Relaxed surfaces of OBiF (P4/nmm)

Miller indices refer to the conventional cell with roughly a = 4.0 Å, c = 5.8 Å. A slab's termination, or an adsorbate's site, needn't be the most stable one. Unless it was free, the lattice is the bulk crystal's, which may come from another functional.

A (001) slab (12 Bi, 12 F and 12 O atoms), relaxed in r2SCAN:
36
Lattice="5.6268 0 0 0 5.6268 0 0 0 31.7527" pbc="T T F"
F 3.901 0.372 7.915
F 1.726 3.186 7.915
Bi 3.949 2.556 8.746
Bi 1.677 5.37 8.746
O 2.619 1.381 9.991
O 3.008 4.195 9.991
O 5.29 1.804 10.253
O 0.337 4.617 10.253
Bi 4.322 0.077 11.327
Bi 1.305 2.891 11.327
F 0.072 1.332 12.919
F 5.555 4.145 12.919
F 2.862 1.41 13.013
F 2.765 4.224 13.013
Bi 4.166 2.812 14.615
Bi 1.461 5.626 14.615
O 2.809 1.385 15.846
O 2.818 4.199 15.846
O 0.004 1.415 15.867
O 5.622 4.228 15.867
Bi 1.352 2.801 17.098
Bi 4.275 5.614 17.098
F 5.579 1.39 18.7
F 0.048 4.203 18.7
F 2.742 1.468 18.794
F 2.885 4.282 18.794
Bi 4.119 2.723 20.386
Bi 1.508 5.536 20.386
O 3.15 0.996 21.46
O 2.477 3.81 21.46
O 0.195 1.419 21.722
O 5.432 4.232 21.722
Bi 4.491 0.244 22.967
Bi 1.136 3.057 22.967
F 4.54 2.428 23.798
F 1.087 5.241 23.798

A (001) slab (6 Bi, 6 F and 6 O atoms), relaxed in r2SCAN with the first 6 atoms held:
18
Lattice="3.9788 0 0 0 3.9788 0 0 0 30.1108" pbc="T T F"
F 2.984 0.995 12.994
F 0.995 2.984 12.994
Bi 0.995 0.995 14.636
O 2.984 0.995 15.876
O 0.995 2.984 15.876
Bi 2.984 2.984 17.117
F 2.984 0.995 7.447
F 0.995 2.984 7.447
Bi 0.995 0.995 8.536
O 2.984 0.995 10.005
O 0.995 2.984 10.005
Bi 2.984 2.984 11.13
F 2.984 0.995 18.989
F 0.995 2.984 18.989
Bi 0.995 0.995 20.433
O 2.984 0.995 21.829
O 0.995 2.984 21.829
Bi 2.984 2.984 22.872

A (101) slab (10 Bi, 10 F and 10 O atoms), relaxed in r2SCAN:
30
Lattice="3.9788 0 0 0 7.0041 0 0 0 29.1951" pbc="T T F"
F 0.995 0.96 7.22
O 2.984 4.144 7.435
Bi 0.995 5.103 8.037
Bi 2.984 2.038 8.133
F 2.984 6.546 8.929
O 0.995 3.102 8.963
F 0.995 5.422 10.322
O 2.984 1.909 10.514
Bi 0.995 2.924 11.229
Bi 2.984 6.797 11.402
O 0.995 0.761 12.116
F 2.984 4.312 12.128
F 0.995 3.165 13.79
O 2.984 6.662 13.788
Bi 0.995 0.662 14.499
Bi 2.984 4.529 14.696
F 2.984 2.026 15.405
O 0.995 5.533 15.407
F 0.995 0.879 17.067
O 2.984 4.43 17.08
Bi 0.995 5.398 17.793
Bi 2.984 2.267 17.967
O 0.995 3.281 18.681
F 2.984 6.773 18.873
O 2.984 2.089 20.232
F 0.995 5.648 20.266
Bi 0.995 3.153 21.062
Bi 2.984 0.088 21.158
O 0.995 1.047 21.76
F 2.984 4.23 21.976
